Relaxed surfaces of Ti2Ni3Ir3 (P4mm)

Miller indices refer to the conventional cell with roughly a = 3.7 Å, c = 7.4 Å. A slab's termination, or an adsorbate's site, needn't be the most stable one. Unless it was free, the lattice is the bulk crystal's, which may come from another functional.

A (112) slab (15 Ir, 15 Ni and 10 Ti atoms), relaxed in r2SCAN+rVV10 with the first 8 atoms held:
40
Lattice="5.335 0 0 0 8.9845 0 0 0 23.4051" pbc="T T F"
Ir 0 7.001 11.643
Ti 0 2.644 11.743
Ni 1.334 4.81 11.683
Ni 4.001 4.81 11.683
Ti 2.668 7.066 11.691
Ir 1.334 0.411 11.752
Ir 4.001 0.411 11.752
Ni 2.668 2.671 11.763
Ir 0 1.126 7.436
Ti 2.668 1.238 7.422
Ir 1.363 3.575 7.459
Ir 3.972 3.575 7.459
Ti 0 5.725 7.52
Ni 1.292 7.925 7.514
Ni 4.043 7.925 7.514
Ni 2.668 5.813 7.573
Ti 2.668 4.244 9.541
Ti 0 8.646 9.548
Ir 2.668 8.585 9.508
Ir 1.345 1.994 9.589
Ir 3.99 1.994 9.589
Ni 0 4.253 9.623
Ni 1.309 6.38 9.565
Ni 4.026 6.38 9.565
Ni 1.334 3.246 13.785
Ni 4.001 3.246 13.785
Ir 2.668 5.418 13.774
Ni 0 1.097 13.878
Ti 2.668 1.074 13.906
Ti 0 5.482 13.909
Ir 1.323 7.814 13.918
Ir 4.012 7.814 13.918
Ni 1.353 1.684 15.862
Ni 3.982 1.684 15.862
Ir 0 3.851 15.87
Ti 2.668 3.905 15.888
Ir 1.327 6.198 16.024
Ir 4.008 6.198 16.024
Ti 0 8.455 16.032
Ni 2.668 8.516 15.978

A (001) slab (6 Ir, 6 Ni and 4 Ti atoms), relaxed in r2SCAN+rVV10 with the first 8 atoms held:
16
Lattice="3.7724 0 0 0 3.7724 0 0 0 27.4841" pbc="T T F"
Ir 1.886 0 11.081
Ir 0 1.886 11.081
Ti 0 0 12.872
Ni 1.886 1.886 12.905
Ni 1.886 0 14.579
Ni 0 1.886 14.579
Ir 1.886 1.886 16.318
Ti 0 0 16.399
Ni 1.886 0 7.448
Ni 0 1.886 7.448
Ir 1.886 1.886 9.089
Ti 0 0 9.155
Ir 1.886 0 18.339
Ir 0 1.886 18.339
Ni 1.886 1.886 20.031
Ti 0 0 20.063

A (100) slab (9 Ir, 9 Ni and 6 Ti atoms), relaxed in r2SCAN+rVV10 with the first 8 atoms held:
24
Lattice="3.7724 0 0 0 7.2291 0 0 0 24.1311" pbc="T T F"
Ni 1.886 1.702 11.122
Ti 0 3.522 11.122
Ir 1.886 5.432 11.122
Ti 0 7.224 11.122
Ni 1.886 0.028 13.009
Ni 0 1.702 13.009
Ir 1.886 3.44 13.009
Ir 0 5.432 13.009
Ir 1.886 5.51 7.308
Ti 0 3.536 7.43
Ti 0 7.206 7.369
Ni 1.886 1.618 7.573
Ir 1.886 3.466 9.175
Ir 0 5.438 9.195
Ni 1.886 0.005 9.296
Ni 0 1.691 9.251
Ni 1.886 1.699 14.844
Ir 1.886 5.409 14.939
Ti 0 7.207 14.91
Ti 0 3.536 14.955
Ni 0 1.704 16.603
Ni 1.886 0.075 16.668
Ir 1.886 3.4 16.672
Ir 0 5.455 16.755

A (223) slab (27 Ir, 27 Ni and 18 Ti atoms), relaxed in r2SCAN+rVV10 with the first 28 atoms held:
72
Lattice="5.335 0 0 2.6675 16.5251 0 0 0 24.8621" pbc="T T F"
Ni 4.001 8.46 10.511
Ni 6.669 8.46 10.511
Ni 2.668 6.349 10.867
Ti 5.335 6.32 10.851
Ir 1.334 4.107 11.15
Ir 4.001 4.107 11.15
Ir 5.335 1.718 11.352
Ti 2.668 1.79 11.392
Ni 4.001 16.076 11.677
Ni 6.669 16.076 11.677
Ti 2.668 13.937 12.018
Ni 5.335 13.966 12.034
Ir 4.001 11.724 12.317
Ir 6.669 11.724 12.317
Ir 2.668 9.335 12.519
Ti 5.335 9.406 12.559
Ni 1.334 7.168 12.844
Ni 4.001 7.168 12.844
Ti 2.668 5.028 13.185
Ni 5.335 5.057 13.201
Ir 1.334 2.815 13.484
Ir 4.001 2.815 13.484
Ir 2.668 0.427 13.686
Ti 5.335 0.498 13.726
Ni 4.001 14.785 14.011
Ni 6.669 14.785 14.011
Ti 5.335 12.645 14.352
Ni 2.668 12.674 14.368
Ti 2.668 16.39 7.524
Ir 4.026 14.299 7.646
Ir 6.644 14.299 7.646
Ni 5.335 16.502 7.582
Ir 2.668 11.877 7.946
Ti 5.335 11.965 7.923
Ni 3.963 9.717 8.298
Ni 6.707 9.717 8.298
Ti 2.668 7.542 8.59
Ni 5.335 7.62 8.63
Ir 1.301 5.406 8.832
Ir 4.034 5.406 8.832
Ir 2.668 2.97 9.1
Ti 5.335 3.106 9.089
Ni 1.284 0.861 9.353
Ni 4.051 0.861 9.353
Ti 5.335 15.235 9.635
Ni 2.668 15.26 9.713
Ir 4.012 13.016 9.972
Ir 6.658 13.016 9.972
Ir 5.335 10.639 10.198
Ti 2.668 10.688 10.223
Ir 3.989 10.432 14.669
Ir 6.681 10.432 14.669
Ir 5.335 8.042 14.828
Ti 2.668 8.125 14.959
Ni 1.341 5.883 15.125
Ni 3.994 5.883 15.125
Ni 2.668 3.728 15.485
Ti 5.335 3.725 15.515
Ir 1.33 1.481 15.811
Ir 4.005 1.481 15.811
Ir 2.668 15.683 15.948
Ti 5.335 15.721 15.975
Ni 4.031 13.523 16.238
Ni 6.639 13.523 16.238
Ni 5.335 11.406 16.617
Ti 2.668 11.348 16.69
Ir 4.002 9.118 16.966
Ir 6.668 9.118 16.966
Ir 2.668 6.804 17.121
Ti 5.335 6.804 17.087
Ni 1.351 4.66 17.297
Ni 3.984 4.66 17.297

A (214) slab (27 Ir, 27 Ni and 18 Ti atoms), relaxed in r2SCAN+rVV10 with the first 28 atoms held:
72
Lattice="8.4354 0 0 3.3742 9.8894 0 0 0 25.2736" pbc="T T F"
Ni 5.905 5.16 10.524
Ir 6.748 7.645 10.512
Ni 7.592 3.361 11.05
Ti 6.748 0.879 11.059
Ti 8.435 5.76 11.118
Ir 9.279 8.221 11.129
Ir 0.844 1.514 11.62
Ni 1.687 3.937 11.666
Ir 3.374 8.796 11.746
Ni 2.531 6.312 11.757
Ti 3.374 2.03 12.292
Ni 4.218 4.512 12.283
Ti 5.061 6.911 12.351
Ir 5.905 9.372 12.362
Ir 5.905 2.666 12.853
Ni 6.748 5.088 12.9
Ir 5.061 0.058 12.979
Ni 7.592 7.463 12.991
Ti 8.435 3.182 13.525
Ni 9.279 5.663 13.516
Ir 7.592 0.634 13.595
Ti 10.123 8.063 13.585
Ir 2.531 3.817 14.086
Ni 3.374 6.239 14.133
Ir 1.687 1.21 14.212
Ni 4.218 8.614 14.224
Ni 5.905 6.815 14.749
Ti 5.061 4.333 14.758
Ir 2.573 4.752 7.512
Ti 3.441 7.337 7.482
Ni 0.938 0.023 7.585
Ti 1.741 2.419 7.582
Ir 5.024 5.337 8.04
Ir 5.882 8.01 7.992
Ni 3.345 0.561 8.07
Ni 4.206 2.891 8.155
Ti 8.433 8.481 8.644
Ni 5.912 1.131 8.697
Ti 6.733 3.543 8.699
Ir 7.596 5.923 8.692
Ir 10.931 9.133 9.125
Ni 8.396 1.692 9.184
Ni 9.238 4.021 9.238
Ir 10.084 6.516 9.176
Ni 2.492 2.223 9.836
Ti 5.074 9.629 9.821
Ti 3.387 4.599 9.857
Ir 4.196 7.078 9.874
Ir 4.222 0.361 10.408
Ni 5.085 2.808 10.461
Ir 4.234 1.801 14.835
Ti 6.738 9.208 14.83
Ir 7.61 4.96 15.295
Ni 8.459 7.37 15.305
Ni 9.29 9.757 15.412
Ir 6.763 2.352 15.459
Ti 10.15 5.501 16.025
Ni 11.012 7.944 15.997
Ti 8.466 0.457 16.064
Ir 9.329 2.936 16.115
Ir 4.251 6.098 16.518
Ni 5.113 8.488 16.529
Ni 2.572 1.008 16.629
Ir 3.412 3.539 16.646
Ti 6.812 6.621 17.12
Ni 7.561 9.067 17.092
Ti 5.054 1.628 17.241
Ir 5.887 4.144 17.245
Ni 10.022 9.637 17.64
Ir 9.209 7.24 17.652
Ni 7.554 2.223 17.792
Ir 8.404 4.735 17.801

A (113) slab (18 Ir, 18 Ni and 12 Ti atoms), relaxed in r2SCAN+rVV10 with the first 20 atoms held:
48
Lattice="5.335 0 0 2.6675 10.7843 0 0 0 25.0806" pbc="T T F"
Ti 5.335 4.842 10.554
Ni 2.668 4.865 10.578
Ni 4.001 6.976 10.926
Ni 6.669 6.976 10.926
Ir 5.335 9.132 11.322
Ti 2.668 9.186 11.383
Ir 1.334 0.672 11.906
Ir 4.001 0.672 11.906
Ti 2.668 2.863 12.342
Ni 5.335 2.885 12.366
Ni 1.334 4.997 12.714
Ni 4.001 4.997 12.714
Ir 2.668 7.152 13.11
Ti 5.335 7.207 13.171
Ir 4.001 9.477 13.695
Ir 6.669 9.477 13.695
Ti 5.335 0.883 14.13
Ni 2.668 0.906 14.154
Ni 1.334 3.017 14.503
Ni 4.001 3.017 14.503
Ni 1.36 0.155 7.504
Ni 3.975 0.155 7.504
Ir 2.668 2.256 7.848
Ti 5.335 2.37 7.851
Ir 1.296 4.629 8.342
Ir 4.039 4.629 8.342
Ti 2.668 6.735 8.814
Ni 5.335 6.799 8.869
Ni 3.979 8.9 9.18
Ni 6.691 8.9 9.18
Ir 5.335 0.317 9.536
Ti 2.668 0.366 9.615
Ir 1.324 2.661 10.121
Ir 4.012 2.661 10.121
Ir 5.335 5.157 14.89
Ti 2.668 5.209 15.015
Ir 3.99 7.535 15.529
Ir 6.681 7.535 15.529
Ni 2.668 9.744 15.927
Ti 5.335 9.717 15.941
Ni 1.296 1.082 16.199
Ni 4.039 1.082 16.199
Ir 2.668 3.191 16.637
Ti 5.335 3.239 16.677
Ir 1.358 5.434 17.232
Ir 3.977 5.434 17.232
Ni 5.335 7.495 17.608
Ti 2.668 7.636 17.632

A (213) slab (24 Ir, 24 Ni and 16 Ti atoms), relaxed in r2SCAN+rVV10 with the first 24 atoms held:
64
Lattice="8.4354 0 0 -1.6871 8.8247 0 0 0 25.47" pbc="T T F"
Ir 2.531 8.425 10.758
Ti 3.374 3.875 10.855
Ni 5.061 1.993 11.143
Ir 4.218 6.31 11.21
Ti 6.748 0.018 11.496
Ni 5.905 4.331 11.565
Ni 7.592 2.476 11.834
Ir 6.748 6.794 11.901
Ir 0.844 0.568 12.14
Ti 0 4.842 12.237
Ni 1.687 2.96 12.525
Ir 0.844 7.277 12.592
Ti 3.374 0.985 12.878
Ni 2.531 5.299 12.947
Ni 4.218 3.444 13.216
Ir 3.374 7.761 13.283
Ir 5.905 1.536 13.522
Ti 5.061 5.81 13.619
Ni 6.748 3.928 13.907
Ir 5.905 8.245 13.974
Ti 0 1.953 14.26
Ni -0.844 6.267 14.329
Ni 0.844 4.412 14.598
Ir 0 8.729 14.665
Ti 6.825 5.964 7.513
Ni 7.701 1.408 7.643
Ir -0.067 3.834 7.785
Ni -0.722 8.482 7.888
Ir 0.817 6.542 8.078
Ti 1.699 2.019 8.208
Ni 3.361 0.108 8.475
Ir 2.544 4.369 8.471
Ti 3.375 6.915 8.767
Ni 4.186 2.432 8.885
Ir 5.023 4.855 9.011
Ni 5.876 0.597 9.149
Ir 5.859 7.491 9.29
Ti 6.725 2.953 9.44
Ni -0.002 1.058 9.83
Ir -0.879 5.371 9.811
Ti 0.012 7.886 10.12
Ni 0.835 3.38 10.211
Ni 2.518 1.527 10.483
Ir 1.696 5.825 10.513
Ir 2.524 2.5 14.881
Ti 1.671 6.757 15.011
Ni 3.392 4.872 15.234
Ir 4.242 0.38 15.369
Ni 4.224 7.238 15.647
Ti 5.05 2.903 15.655
Ni 5.948 5.332 15.983
Ir 6.789 0.846 16.131
Ir 7.631 3.428 16.287
Ti 6.758 7.73 16.385
Ni 0.028 5.82 16.59
Ir 0.873 1.392 16.709
Ti 1.694 3.901 16.929
Ni 0.87 8.183 17.014
Ni 2.468 6.316 17.248
Ir 3.378 1.849 17.378
Ir 4.115 4.371 17.583
Ti 3.386 8.769 17.726
Ni 4.846 6.669 17.778
Ir 5.843 2.45 17.998

A (223) slab (27 Ir, 27 Ni and 18 Ti atoms), relaxed in r2SCAN+rVV10 with the first 28 atoms held:
72
Lattice="5.335 0 0 2.6675 16.5251 0 0 0 24.919" pbc="T T F"
Ti 5.335 12.645 10.551
Ni 2.668 12.674 10.567
Ir 4.001 10.432 10.851
Ir 6.669 10.432 10.851
Ir 5.335 8.043 11.053
Ti 2.668 8.114 11.093
Ni 1.334 5.876 11.378
Ni 4.001 5.876 11.378
Ti 5.335 3.737 11.718
Ni 2.668 3.766 11.734
Ir 1.334 1.523 12.018
Ir 4.001 1.523 12.018
Ir 2.668 15.66 12.22
Ti 5.335 15.731 12.259
Ni 4.001 13.493 12.545
Ni 6.669 13.493 12.545
Ti 2.668 11.353 12.885
Ni 5.335 11.382 12.901
Ir 4.001 9.14 13.185
Ir 6.669 9.14 13.185
Ir 2.668 6.751 13.387
Ti 5.335 6.823 13.426
Ni 1.334 4.584 13.712
Ni 4.001 4.584 13.712
Ti 2.668 2.445 14.052
Ni 5.335 2.474 14.068
Ir 1.334 0.232 14.352
Ir 4.001 0.232 14.352
Ir 1.35 4.053 7.408
Ir 3.985 4.053 7.408
Ti 2.668 1.852 7.631
Ir 5.335 1.656 7.657
Ni 3.961 16.055 8.007
Ni 6.709 16.055 8.007
Ti 2.668 13.877 8.304
Ni 5.335 13.956 8.351
Ir 4.035 11.729 8.539
Ir 6.636 11.729 8.539
Ir 2.668 9.301 8.825
Ti 5.335 9.428 8.787
Ni 1.33 7.159 9.107
Ni 4.005 7.159 9.107
Ti 2.668 5.036 9.349
Ni 5.335 5.074 9.416
Ir 1.339 2.82 9.683
Ir 3.996 2.82 9.683
Ir 2.668 0.442 9.901
Ti 5.335 0.482 9.941
Ni 3.982 14.775 10.24
Ni 6.688 14.775 10.24
Ir 5.335 14.371 14.538
Ti 2.668 14.46 14.666
Ni 4 12.223 14.834
Ni 6.67 12.223 14.834
Ni 2.668 10.079 15.204
Ti 5.335 10.081 15.234
Ir 5.335 5.475 15.644
Ir 1.337 7.791 15.603
Ir 3.998 7.791 15.603
Ti 2.668 5.535 15.672
Ni 1.369 3.327 15.941
Ni 3.966 3.327 15.941
Ni 2.668 1.212 16.313
Ti 5.335 1.172 16.367
Ir 3.996 15.472 16.667
Ir 6.674 15.472 16.667
Ir 2.668 13.15 16.823
Ti 5.335 13.201 16.836
Ni 3.992 11.014 17.08
Ni 6.679 11.014 17.08
Ti 2.668 8.936 17.38
Ni 5.335 9.026 17.37

A (214) slab (27 Ir, 27 Ni and 18 Ti atoms), relaxed in r2SCAN+rVV10 with the first 27 atoms held:
72
Lattice="8.4354 0 0 3.3742 9.8894 0 0 0 25.3087" pbc="T T F"
Ti 5.061 6.911 10.548
Ir 5.905 9.372 10.559
Ir 5.905 2.666 11.05
Ni 6.748 5.088 11.097
Ir 5.061 0.058 11.176
Ni 7.592 7.463 11.188
Ti 8.435 3.182 11.722
Ni 9.279 5.663 11.713
Ir 7.592 0.634 11.792
Ti 10.123 8.063 11.782
Ir 2.531 3.817 12.283
Ni 3.374 6.239 12.33
Ir 1.687 1.21 12.409
Ni 4.218 8.614 12.421
Ni 5.905 6.815 12.946
Ir 4.218 1.785 13.026
Ti 5.061 4.333 12.955
Ti 6.748 9.214 13.015
Ir 7.592 4.968 13.516
Ir 6.748 2.361 13.642
Ni 8.435 7.39 13.563
Ni 9.279 9.765 13.654
Ti 8.435 0.476 14.248
Ti 10.123 5.484 14.188
Ni 10.966 7.966 14.18
Ir 9.279 2.936 14.259
Ir 4.218 6.119 14.749
Ir 11.038 9.138 7.489
Ni 8.496 1.691 7.553
Ir 10.136 6.445 7.561
Ni 9.323 4.026 7.666
Ni 2.557 2.262 8.14
Ir 4.256 7.057 8.139
Ti 5.044 9.614 8.078
Ti 3.32 4.687 8.18
Ir 4.176 0.416 8.65
Ni 5.016 2.83 8.702
Ir 6.705 7.637 8.719
Ni 5.861 5.186 8.793
Ti 6.713 0.88 9.228
Ni 7.545 3.389 9.248
Ti 8.424 5.787 9.294
Ir 9.25 8.241 9.283
Ir 0.827 1.509 9.837
Ni 1.678 3.965 9.911
Ni 2.513 6.319 9.974
Ir 3.373 8.802 9.952
Ti 3.388 2.036 10.485
Ni 4.196 4.526 10.505
Ni 5.057 8.523 14.752
Ni 2.526 1.018 14.859
Ir 3.354 3.522 14.886
Ni 7.615 9.101 15.374
Ti 5.053 1.613 15.484
Ir 5.93 4.078 15.517
Ti 6.735 6.642 15.472
Ni 10.178 9.665 16.046
Ni 7.62 2.151 16.134
Ir 9.333 7.27 16.052
Ir 8.466 4.639 16.211
Ni 0.841 0.32 16.55
Ti 3.387 7.775 16.58
Ti 1.681 2.757 16.692
Ir 2.547 5.259 16.682
Ir 5.902 8.414 17.147
Ni 3.375 0.906 17.165
Ni 4.23 3.297 17.288
Ir 5.08 5.845 17.31
Ni 5.803 1.433 17.635
Ti 8.347 8.905 17.692
Ti 6.698 3.921 17.868
Ir 7.538 6.446 17.854

A (111) slab (15 Ir, 15 Ni and 10 Ti atoms), relaxed in r2SCAN+rVV10 with the first 16 atoms held:
40
Lattice="5.335 0 0 2.6675 7.7055 0 0 0 26.5526" pbc="T T F"
Ir 5.335 2.304 11.045
Ti 2.668 2.381 11.074
Ni 1.334 0.211 11.695
Ni 4.001 0.211 11.695
Ti 2.668 5.854 12.355
Ni 5.335 5.885 12.367
Ir 1.334 3.711 12.986
Ir 4.001 3.711 12.986
Ir 2.668 1.381 13.548
Ti 5.335 1.457 13.576
Ni 4.001 6.993 14.197
Ni 6.669 6.993 14.197
Ti 5.335 4.93 14.858
Ni 2.668 4.961 14.869
Ir 1.334 2.788 15.489
Ir 4.001 2.788 15.489
Ti 2.668 7.604 7.541
Ni 2.668 0.023 7.577
Ir 4.026 5.56 7.962
Ir 6.644 5.56 7.962
Ir 2.668 3.194 8.619
Ti 5.335 3.316 8.596
Ni 1.286 1.151 9.205
Ni 4.05 1.151 9.205
Ti 5.335 6.769 9.8
Ni 2.668 6.807 9.869
Ir 4.009 4.621 10.462
Ir 6.661 4.621 10.462
Ir 5.335 0.461 16.052
Ti 2.668 0.578 16.153
Ni 4.008 6.075 16.65
Ni 6.663 6.075 16.65
Ni 5.335 4.009 17.322
Ti 2.668 3.996 17.356
Ir 1.328 1.838 18.011
Ir 4.007 1.838 18.011
Ti 2.668 7.269 18.452
Ir 5.335 7.284 18.48
Ni 4.021 5.187 18.979
Ni 6.649 5.187 18.979
